Relaxed structures from a DFT study of these cases:
- the reaction Mo(CO)6 → Mo(CO)5* + CO at a full inhibitor layer of bis(dimethylamino)dimethylsilane (bound by SiMe2(NMe2)2 + H* → SiC4H12N* + C2H7N; 1.8 per nm²), less one molecule per cell, on amorphous Al2O3 with 7.2 OH per nm²
- Mo(CO)6 adsorbed on a full inhibitor layer of bis(dimethylamino)dimethylsilane (bound by SiMe2(NMe2)2 + H* → SiC4H12N* + C2H7N; 1.8 per nm²), less one molecule per cell, on amorphous Al2O3 with 7.2 OH per nm²
- the reaction [C4H12NSi]* + Mo(CO)6 → [C4H12NSi]Mo(CO)5* + CO at a full inhibitor layer of bis(dimethylamino)dimethylsilane (bound by SiMe2(NMe2)2 + H* → SiC4H12N* + C2H7N; 1.8 per nm²), less one molecule per cell, on amorphous Al2O3 with 7.2 OH per nm²
- the reaction [C4H12NSi]* + Mo(CO)6 → [C4H12NSi]Mo(CO)5* + CO at a full inhibitor layer of bis(dimethylamino)dimethylsilane (bound by SiMe2(NMe2)2 + H* → SiC4H12N* + C2H7N; 1.8 per nm²) on amorphous Al2O3 with 7.2 OH per nm²
- the reaction Mo(CO)6 → Mo(CO)5* + CO at a full inhibitor layer of bis(dimethylamino)dimethylsilane (bound by SiMe2(NMe2)2 + H* → SiC4H12N* + C2H7N; 1.8 per nm²) on amorphous Al2O3 with 7.2 OH per nm²
- Mo(CO)6 adsorbed on a full inhibitor layer of bis(dimethylamino)dimethylsilane (bound by SiMe2(NMe2)2 + H* → SiC4H12N* + C2H7N; 1.8 per nm²) on amorphous Al2O3 with 7.2 OH per nm²

They can include metastable forms and reference structures, such as a clean host or a free molecule. Learned potentials proposed many of the starting structures, and made any amorphous part.

A slab (Al36C4H25NO61Si), relaxed in r2SCAN+rVV10 with the first 52 atoms held:
128
Lattice="10.3634 0 0 -0.0736 10.699 0 0 0 27.5" pbc="T T F"
H 0.559 4.656 6
H 9.607 0.713 6.199
H 5.632 10.403 6.731
O 0.467 5.129 6.829
O 9.748 10.666 6.761
H 9.216 6.821 7.071
O 5.081 10.394 7.52
H 5.85 3.325 7.611
H 1.074 0.032 7.696
O 8.667 6.339 7.703
O 9.895 2.857 7.856
O 7.309 9.059 7.923
O 7.394 1.112 8.008
O 5.21 2.731 8.013
O 2.407 3.369 8.13
Al 9.449 4.684 8.081
Al 1.776 5.05 8.104
O 2.843 6.349 8.106
Al 8.641 10.293 8.097
O 1.708 0.529 8.281
Al 1.059 2.227 8.485
Al 5.694 1.061 8.626
O 7.882 4.029 8.639
O 9.609 8.793 8.656
Al 8.473 2.212 8.85
Al 5.698 9.097 8.78
Al 8.071 7.672 8.858
O 3.776 9.044 9.201
Al 3.864 3.176 9.336
O 0.419 4.942 9.326
O 9.387 0.712 9.424
Al 3.141 7.388 9.432
O 4.031 1.361 9.509
O 6.329 7.542 9.528
Al 2.936 10.63 9.5
O 5.972 10.427 9.972
Al 6.879 4.149 10.114
O 0.801 2.328 10.245
O 5.134 4.168 10.174
Al 10.305 8.272 10.16
O 1.593 7.613 10.329
O 9.011 7.104 10.36
O 7.605 2.534 10.503
O 2.728 4.054 10.619
Al 0.226 0.58 10.739
O 4.096 6.629 10.674
Al 0.954 4.024 10.781
O 1.936 10.629 10.955
O 7.274 5.504 11.122
Al 5.875 6.843 11.183
O 9.971 9.604 11.252
Al 4.009 4.947 11.604
Al 5.886 10.124 11.641
Al 8.893 5.928 11.702
O 10.067 4.553 11.958
Al 8.009 1.814 12.09
Al 1.989 7.28 12.081
O 9.731 1.313 12.206
O 6.363 8.447 12.189
O 4.382 10.544 12.489
O 6.891 0.543 12.581
O 2.474 5.652 12.566
O 5.238 5.968 12.618
O 0.275 7.437 12.67
Al 2.548 10.389 12.695
O 4.494 3.596 12.807
Al 10.091 9.142 12.901
O 2.744 8.53 13.07
O 7.605 3.113 13.181
O 2.292 1.44 13.302
O 8.623 5.93 13.511
O 0.887 10.234 13.53
Al 0.376 1.221 13.72
Al 3.496 2.553 13.789
Al 6.01 3.328 13.811
Al 9.701 4.346 13.83
Al 7.062 8.508 13.864
O 8.81 8.619 13.954
Al 5.309 0.206 14.053
Al 2.257 5.413 14.301
Al 5.14 6.148 14.32
O 0.214 2.885 14.368
Al 9.951 7.048 14.448
O 5.038 1.899 14.502
O 0.554 5.52 14.553
H 1.61 3.349 14.824
O 2.574 3.723 14.796
O 6.497 7.146 14.804
O 6.587 9.975 14.786
O 6.034 4.717 14.932
O 3.505 6.565 14.872
O 3.828 9.998 14.912
O 9.434 0.828 14.96
Al 2.842 8.359 14.955
Al 7.65 5.631 15.096
O 0.983 8.038 15.172
O 8.648 4.164 15.357
Al 8.005 10.667 15.655
Al 9.23 2.511 15.768
O 8.856 6.763 15.943
H 3.806 10.361 15.872
H 0.937 8.087 16.138
O 7.577 1.619 16.223
H 8.55 7.608 16.332
H 2.536 1.761 16.695
O 2.872 8.398 16.742
H 1.679 0.219 16.822
O 8.344 9.443 16.843
H 6.921 1.895 16.863
C 2.417 0.861 17.308
O 10.108 2.457 17.261
N 3.701 0.163 17.442
H 4.822 1.934 17.396
H 5.931 8.75 17.568
H 8.938 9.664 17.561
H 10.326 3.288 17.681
C 4.707 1.041 18.023
Si 3.514 9.174 17.99
H 5.666 0.522 18.09
H 2.002 1.181 18.27
C 5.229 8.578 18.388
H 5.184 7.499 18.559
H 4.434 1.384 19.031
H 1.387 9.396 19.245
H 5.646 9.032 19.29
C 2.398 9.055 19.478
H 2.326 8.022 19.827
H 2.768 9.66 20.311

A slab (Al36C10H25MoNO67Si), relaxed in r2SCAN+rVV10 with the first 52 atoms held:
141
Lattice="10.3634 0 0 -0.0736 10.699 0 0 0 30" pbc="T T F"
H 0.559 4.656 6
H 9.607 0.713 6.199
H 5.632 10.403 6.731
O 0.467 5.129 6.829
O 9.748 10.666 6.761
H 9.216 6.821 7.071
O 5.081 10.394 7.52
H 5.85 3.325 7.611
H 1.074 0.032 7.696
O 8.667 6.339 7.703
O 9.895 2.857 7.856
O 7.309 9.059 7.923
O 7.394 1.112 8.008
O 5.21 2.731 8.013
O 2.407 3.369 8.13
Al 9.449 4.684 8.081
Al 1.776 5.05 8.104
O 2.843 6.349 8.106
Al 8.641 10.293 8.097
O 1.708 0.529 8.281
Al 1.059 2.227 8.485
Al 5.694 1.061 8.626
O 7.882 4.029 8.639
O 9.609 8.793 8.656
Al 8.473 2.212 8.85
Al 5.698 9.097 8.78
Al 8.071 7.672 8.858
O 3.776 9.044 9.201
Al 3.864 3.176 9.336
O 0.419 4.942 9.326
O 9.387 0.712 9.424
Al 3.141 7.388 9.432
O 4.031 1.361 9.509
O 6.329 7.542 9.528
Al 2.936 10.63 9.5
O 5.972 10.427 9.972
Al 6.879 4.149 10.114
O 0.801 2.328 10.245
O 5.134 4.168 10.174
Al 10.305 8.272 10.16
O 1.593 7.613 10.329
O 9.011 7.104 10.36
O 7.605 2.534 10.503
O 2.728 4.054 10.619
Al 0.226 0.58 10.739
O 4.096 6.629 10.674
Al 0.954 4.024 10.781
O 1.936 10.629 10.955
O 7.274 5.504 11.122
Al 5.875 6.843 11.183
O 9.971 9.604 11.252
Al 4.009 4.947 11.604
Al 5.895 10.117 11.639
Al 8.887 5.932 11.717
O 10.061 4.551 11.957
Al 8.018 1.808 12.084
Al 1.995 7.278 12.079
O 9.737 1.306 12.215
O 6.368 8.441 12.192
O 4.388 10.55 12.471
O 6.895 0.543 12.578
O 2.476 5.65 12.567
O 5.238 5.97 12.617
O 0.277 7.441 12.668
Al 2.557 10.387 12.696
O 4.499 3.587 12.788
Al 10.095 9.147 12.901
O 2.756 8.528 13.06
O 7.635 3.097 13.196
O 2.293 1.446 13.305
O 8.617 5.936 13.529
O 0.899 10.229 13.529
Al 0.391 1.215 13.724
Al 3.507 2.554 13.784
Al 6.022 3.34 13.783
Al 9.677 4.352 13.831
Al 7.066 8.487 13.869
Al 5.317 0.214 14.032
O 8.81 8.653 13.962
Al 2.263 5.418 14.305
Al 5.154 6.142 14.321
O 0.184 2.872 14.387
Al 9.969 7.035 14.429
O 5.056 1.905 14.491
O 0.559 5.501 14.54
H 1.63 3.356 14.843
O 2.584 3.722 14.797
O 6.496 7.148 14.839
O 6.574 9.964 14.775
O 6.033 4.705 14.905
O 3.516 6.565 14.865
Al 2.854 8.359 14.946
O 3.812 10.03 14.879
O 9.469 0.793 14.995
Al 7.63 5.644 15.239
O 1.011 8.019 15.167
O 8.65 4.162 15.37
Al 8.018 10.617 15.63
Al 9.186 2.497 15.715
H 3.78 10.4 15.829
O 8.928 6.801 15.921
H 0.957 8.018 16.134
O 7.573 1.578 16.201
H 8.664 7.651 16.328
H 6.787 1.899 16.644
H 2.439 1.742 16.728
O 2.924 8.426 16.723
H 1.665 0.151 16.881
O 8.427 9.446 16.856
H 5.891 8.76 17.203
C 2.386 0.834 17.339
O 9.994 2.543 17.301
N 3.702 0.2 17.428
H 4.738 2.029 17.391
O 7.096 5.455 17.374
H 7.78 9.262 17.541
H 10.127 1.677 17.703
O 1.006 6.142 17.825
Si 3.609 9.194 17.95
C 4.672 1.121 18.006
C 7.918 4.857 17.958
H 5.656 0.653 18.06
C 0.3 5.333 18.218
C 5.381 8.663 18.166
H 2.004 1.131 18.325
H 5.406 7.603 18.433
H 5.924 9.212 18.941
H 4.402 1.438 19.023
Mo 9.343 3.945 18.976
C 9.717 0.038 19.175
H 1.575 9.226 19.348
C 2.627 8.987 19.513
C 7.949 2.638 19.681
H 2.671 7.951 19.858
O 9.171 10.029 19.912
O 7.111 1.962 20.081
C 0.479 3.126 20.175
H 2.997 9.623 20.321
C 8.915 5.164 20.461
O 1.275 2.74 20.898
O 8.66 5.887 21.322

A slab (Al36C9H25MoNO66Si), relaxed in r2SCAN+rVV10 with the first 52 atoms held:
139
Lattice="10.3634 0 0 -0.0736 10.699 0 0 0 30" pbc="T T F"
H 0.559 4.656 6
H 9.607 0.713 6.199
H 5.632 10.403 6.731
O 0.467 5.129 6.829
O 9.748 10.666 6.761
H 9.216 6.821 7.071
O 5.081 10.394 7.52
H 5.85 3.325 7.611
H 1.074 0.032 7.696
O 8.667 6.339 7.703
O 9.895 2.857 7.856
O 7.309 9.059 7.923
O 7.394 1.112 8.008
O 5.21 2.731 8.013
O 2.407 3.369 8.13
Al 9.449 4.684 8.081
Al 1.776 5.05 8.104
O 2.843 6.349 8.106
Al 8.641 10.293 8.097
O 1.708 0.529 8.281
Al 1.059 2.227 8.485
Al 5.694 1.061 8.626
O 7.882 4.029 8.639
O 9.609 8.793 8.656
Al 8.473 2.212 8.85
Al 5.698 9.097 8.78
Al 8.071 7.672 8.858
O 3.776 9.044 9.201
Al 3.864 3.176 9.336
O 0.419 4.942 9.326
O 9.387 0.712 9.424
Al 3.141 7.388 9.432
O 4.031 1.361 9.509
O 6.329 7.542 9.528
Al 2.936 10.63 9.5
O 5.972 10.427 9.972
Al 6.879 4.149 10.114
O 0.801 2.328 10.245
O 5.134 4.168 10.174
Al 10.305 8.272 10.16
O 1.593 7.613 10.329
O 9.011 7.104 10.36
O 7.605 2.534 10.503
O 2.728 4.054 10.619
Al 0.226 0.58 10.739
O 4.096 6.629 10.674
Al 0.954 4.024 10.781
O 1.936 10.629 10.955
O 7.274 5.504 11.122
Al 5.875 6.843 11.183
O 9.971 9.604 11.252
Al 4.009 4.947 11.604
Al 5.896 10.115 11.639
Al 8.886 5.935 11.717
O 10.062 4.556 11.956
Al 8.016 1.806 12.084
Al 1.992 7.278 12.081
O 9.736 1.307 12.208
O 6.371 8.439 12.195
O 4.389 10.547 12.473
O 6.896 0.54 12.579
O 2.474 5.65 12.567
O 5.238 5.97 12.617
O 0.275 7.443 12.672
Al 2.559 10.385 12.696
O 4.499 3.587 12.788
Al 10.093 9.148 12.902
O 2.755 8.526 13.062
O 7.632 3.092 13.197
O 2.294 1.446 13.3
O 8.618 5.94 13.531
O 0.899 10.231 13.527
Al 0.393 1.219 13.711
Al 3.507 2.553 13.782
Al 6.021 3.339 13.784
Al 9.684 4.362 13.828
Al 7.066 8.487 13.874
Al 5.32 0.212 14.035
O 8.812 8.657 13.971
Al 2.263 5.418 14.305
Al 5.154 6.141 14.321
O 0.186 2.877 14.368
Al 9.967 7.041 14.439
O 5.055 1.904 14.491
O 0.56 5.507 14.546
H 1.628 3.356 14.835
O 2.582 3.72 14.795
O 6.496 7.146 14.839
O 6.579 9.966 14.781
O 6.033 4.704 14.907
O 3.516 6.563 14.865
Al 2.857 8.358 14.949
O 3.812 10.03 14.879
O 9.462 0.8 14.972
Al 7.629 5.643 15.238
O 1.011 8.025 15.174
O 8.652 4.163 15.365
Al 8.028 10.614 15.633
Al 9.182 2.496 15.688
H 3.772 10.402 15.829
O 8.919 6.798 15.929
H 0.955 8.029 16.141
O 7.585 1.576 16.21
H 8.653 7.644 16.345
H 2.404 1.745 16.702
H 6.804 1.894 16.665
O 2.935 8.421 16.724
H 1.643 0.144 16.831
O 8.476 9.451 16.847
C 2.349 0.833 17.307
O 10.039 2.548 17.251
H 5.919 8.835 17.331
N 3.666 0.211 17.417
H 4.697 2.043 17.36
O 7.102 5.408 17.399
H 10.307 1.688 17.583
H 8.006 9.411 17.682
O 0.948 6.166 17.89
C 4.628 1.145 17.989
C 7.913 4.788 17.973
Si 3.576 9.209 17.962
H 5.611 0.678 18.056
H 1.951 1.124 18.291
C 0.259 5.334 18.266
C 5.345 8.709 18.254
H 5.376 7.646 18.504
H 4.35 1.473 18.999
Mo 9.358 3.873 18.974
H 5.831 9.255 19.067
H 1.491 9.285 19.294
C 2.535 9.029 19.492
C 8.077 2.409 19.587
H 2.553 7.996 19.846
O 7.332 1.599 19.916
C 0.54 3.124 20.149
H 2.891 9.665 20.306
C 8.851 4.999 20.506
O 1.367 2.791 20.863
O 8.553 5.667 21.397

A slab (Al36C10H25MoNO67Si), relaxed in r2SCAN+rVV10 with the first 52 atoms held:
141
Lattice="10.3634 0 0 -0.0736 10.699 0 0 0 30" pbc="T T F"
H 0.559 4.656 6
H 9.607 0.713 6.199
H 5.632 10.403 6.731
O 0.467 5.129 6.829
O 9.748 10.666 6.761
H 9.216 6.821 7.071
O 5.081 10.394 7.52
H 5.85 3.325 7.611
H 1.074 0.032 7.696
O 8.667 6.339 7.703
O 9.895 2.857 7.856
O 7.309 9.059 7.923
O 7.394 1.112 8.008
O 5.21 2.731 8.013
O 2.407 3.369 8.13
Al 9.449 4.684 8.081
Al 1.776 5.05 8.104
O 2.843 6.349 8.106
Al 8.641 10.293 8.097
O 1.708 0.529 8.281
Al 1.059 2.227 8.485
Al 5.694 1.061 8.626
O 7.882 4.029 8.639
O 9.609 8.793 8.656
Al 8.473 2.212 8.85
Al 5.698 9.097 8.78
Al 8.071 7.672 8.858
O 3.776 9.044 9.201
Al 3.864 3.176 9.336
O 0.419 4.942 9.326
O 9.387 0.712 9.424
Al 3.141 7.388 9.432
O 4.031 1.361 9.509
O 6.329 7.542 9.528
Al 2.936 10.63 9.5
O 5.972 10.427 9.972
Al 6.879 4.149 10.114
O 0.801 2.328 10.245
O 5.134 4.168 10.174
Al 10.305 8.272 10.16
O 1.593 7.613 10.329
O 9.011 7.104 10.36
O 7.605 2.534 10.503
O 2.728 4.054 10.619
Al 0.226 0.58 10.739
O 4.096 6.629 10.674
Al 0.954 4.024 10.781
O 1.936 10.629 10.955
O 7.274 5.504 11.122
Al 5.875 6.843 11.183
O 9.971 9.604 11.252
Al 4.009 4.947 11.604
Al 5.884 10.117 11.638
Al 8.894 5.934 11.699
O 10.056 4.546 11.954
Al 8.015 1.82 12.092
Al 1.988 7.266 12.082
O 9.743 1.325 12.224
O 6.377 8.451 12.194
O 4.385 10.528 12.497
O 6.872 0.564 12.572
O 2.483 5.652 12.574
O 5.232 5.979 12.624
O 0.261 7.413 12.646
Al 2.55 10.404 12.676
O 4.517 3.569 12.77
Al 10.107 9.122 12.897
O 2.719 8.537 13.066
O 7.627 3.122 13.186
O 2.312 1.439 13.28
O 8.61 5.925 13.509
O 0.883 10.232 13.536
Al 0.41 1.211 13.731
Al 3.489 2.588 13.827
Al 6.007 3.334 13.79
Al 9.677 4.36 13.812
Al 7.07 8.511 13.876
Al 5.368 0.236 14.022
O 8.823 8.613 13.956
O 0.311 2.924 14.343
Al 2.272 5.356 14.318
Al 5.125 6.152 14.328
Al 9.948 7.033 14.441
O 5.063 1.903 14.5
O 0.552 5.52 14.533
H 1.247 3.254 14.672
O 2.638 3.746 14.803
O 6.488 7.153 14.813
O 6.643 10.007 14.772
O 6.041 4.723 14.917
O 3.485 6.588 14.89
Al 2.825 8.34 14.939
O 3.955 9.905 14.909
O 9.417 0.932 14.961
Al 7.637 5.627 15.094
O 0.952 8.069 15.153
O 8.655 4.142 15.344
Al 8.047 10.664 15.669
Al 9.16 2.523 15.892
O 8.855 6.739 15.936
H 3.978 10.029 15.871
H 0.686 8.531 15.957
O 1.916 1.003 16.099
H 8.582 7.606 16.305
O 7.603 1.568 16.369
O 2.918 8.592 16.72
O 8.617 9.401 16.735
H 6.923 1.831 16.992
C 2.446 0.86 17.105
O 10.11 2.563 17.327
H 8.266 9.427 17.627
H 0.019 3.413 17.673
H 2.053 5.702 17.688
H 0.62 6.721 17.657
H 0.585 9.823 17.794
O 5.977 10.087 17.776
O 5.157 3.125 18.218
C 1.555 6.539 18.191
H 4.945 6.925 18.185
Si 2.746 7.98 18.192
C 4.946 10.446 18.156
C 4.456 2.251 18.51
Mo 3.389 0.65 18.904
C 0.662 9.576 18.852
C 4.335 7.388 18.967
H 0.033 8.7 19.052
H 1.311 6.196 19.201
N 2.07 9.315 19.235
H 4.937 8.167 19.434
H 0.268 10.424 19.416
C 1.962 1.895 19.726
H 4.136 6.62 19.717
O 1.284 2.701 20.174
C 4.271 0.52 20.741
C 2.074 8.924 20.663
H 1.441 8.044 20.834
H 3.086 8.695 20.991
H 1.688 9.742 21.272
O 4.791 0.5 21.763
C 1.888 1.341 23.165
O 2.368 2.336 23.383

A slab (Al36C9H25MoNO66Si), relaxed in r2SCAN+rVV10 with the first 52 atoms held:
139
Lattice="10.3634 0 0 -0.0736 10.699 0 0 0 30" pbc="T T F"
H 0.559 4.656 6
H 9.607 0.713 6.199
H 5.632 10.403 6.731
O 0.467 5.129 6.829
O 9.748 10.666 6.761
H 9.216 6.821 7.071
O 5.081 10.394 7.52
H 5.85 3.325 7.611
H 1.074 0.032 7.696
O 8.667 6.339 7.703
O 9.895 2.857 7.856
O 7.309 9.059 7.923
O 7.394 1.112 8.008
O 5.21 2.731 8.013
O 2.407 3.369 8.13
Al 9.449 4.684 8.081
Al 1.776 5.05 8.104
O 2.843 6.349 8.106
Al 8.641 10.293 8.097
O 1.708 0.529 8.281
Al 1.059 2.227 8.485
Al 5.694 1.061 8.626
O 7.882 4.029 8.639
O 9.609 8.793 8.656
Al 8.473 2.212 8.85
Al 5.698 9.097 8.78
Al 8.071 7.672 8.858
O 3.776 9.044 9.201
Al 3.864 3.176 9.336
O 0.419 4.942 9.326
O 9.387 0.712 9.424
Al 3.141 7.388 9.432
O 4.031 1.361 9.509
O 6.329 7.542 9.528
Al 2.936 10.63 9.5
O 5.972 10.427 9.972
Al 6.879 4.149 10.114
O 0.801 2.328 10.245
O 5.134 4.168 10.174
Al 10.305 8.272 10.16
O 1.593 7.613 10.329
O 9.011 7.104 10.36
O 7.605 2.534 10.503
O 2.728 4.054 10.619
Al 0.226 0.58 10.739
O 4.096 6.629 10.674
Al 0.954 4.024 10.781
O 1.936 10.629 10.955
O 7.274 5.504 11.122
Al 5.875 6.843 11.183
O 9.971 9.604 11.252
Al 4.009 4.947 11.604
Al 5.884 10.117 11.638
Al 8.894 5.934 11.699
O 10.056 4.546 11.954
Al 8.015 1.82 12.092
Al 1.988 7.266 12.081
O 9.743 1.325 12.224
O 6.377 8.451 12.194
O 4.385 10.527 12.498
O 6.872 0.563 12.572
O 2.482 5.652 12.574
O 5.232 5.979 12.624
O 0.261 7.413 12.646
Al 2.55 10.404 12.676
O 4.517 3.569 12.77
Al 10.107 9.122 12.897
O 2.719 8.537 13.066
O 7.627 3.122 13.187
O 2.312 1.438 13.282
O 8.61 5.924 13.509
O 0.883 10.232 13.537
Al 0.409 1.211 13.731
Al 3.489 2.588 13.827
Al 6.007 3.334 13.79
Al 9.677 4.359 13.812
Al 7.07 8.511 13.876
Al 5.369 0.236 14.022
O 8.823 8.612 13.956
O 0.311 2.924 14.343
Al 2.272 5.356 14.317
Al 5.125 6.152 14.328
Al 9.948 7.032 14.441
O 5.063 1.903 14.5
O 0.552 5.52 14.534
H 1.247 3.254 14.672
O 2.639 3.746 14.803
O 6.488 7.153 14.813
O 6.644 10.007 14.772
O 6.041 4.723 14.917
O 3.485 6.587 14.89
Al 2.826 8.339 14.939
O 3.955 9.904 14.909
O 9.417 0.933 14.962
Al 7.638 5.627 15.094
O 0.951 8.069 15.153
O 8.655 4.141 15.345
Al 8.047 10.664 15.669
Al 9.159 2.523 15.893
O 8.856 6.739 15.936
H 3.98 10.028 15.871
H 0.682 8.538 15.952
O 1.93 1.014 16.109
H 8.583 7.607 16.304
O 7.603 1.567 16.372
O 2.92 8.587 16.72
O 8.62 9.4 16.734
H 6.924 1.83 16.996
C 2.458 0.863 17.114
O 10.107 2.562 17.33
H 0.606 6.729 17.643
H 8.264 9.422 17.624
H 0.027 3.41 17.67
H 2.032 5.702 17.673
H 0.591 9.825 17.786
O 5.982 10.062 17.778
O 5.182 3.102 18.234
C 1.538 6.539 18.18
H 4.936 6.91 18.194
Si 2.738 7.972 18.189
C 4.952 10.426 18.158
C 4.476 2.231 18.526
C 0.662 9.579 18.844
Mo 3.401 0.635 18.91
C 4.32 7.371 18.972
H 0.026 8.707 19.041
H 1.289 6.192 19.186
N 2.066 9.309 19.233
H 4.92 8.147 19.448
H 0.27 10.431 19.404
H 4.112 6.6 19.718
C 1.982 1.877 19.754
O 1.305 2.671 20.223
C 4.282 0.483 20.748
C 2.062 8.915 20.659
H 1.431 8.032 20.826
H 3.072 8.691 20.996
H 1.665 9.732 21.266
O 4.798 0.445 21.771
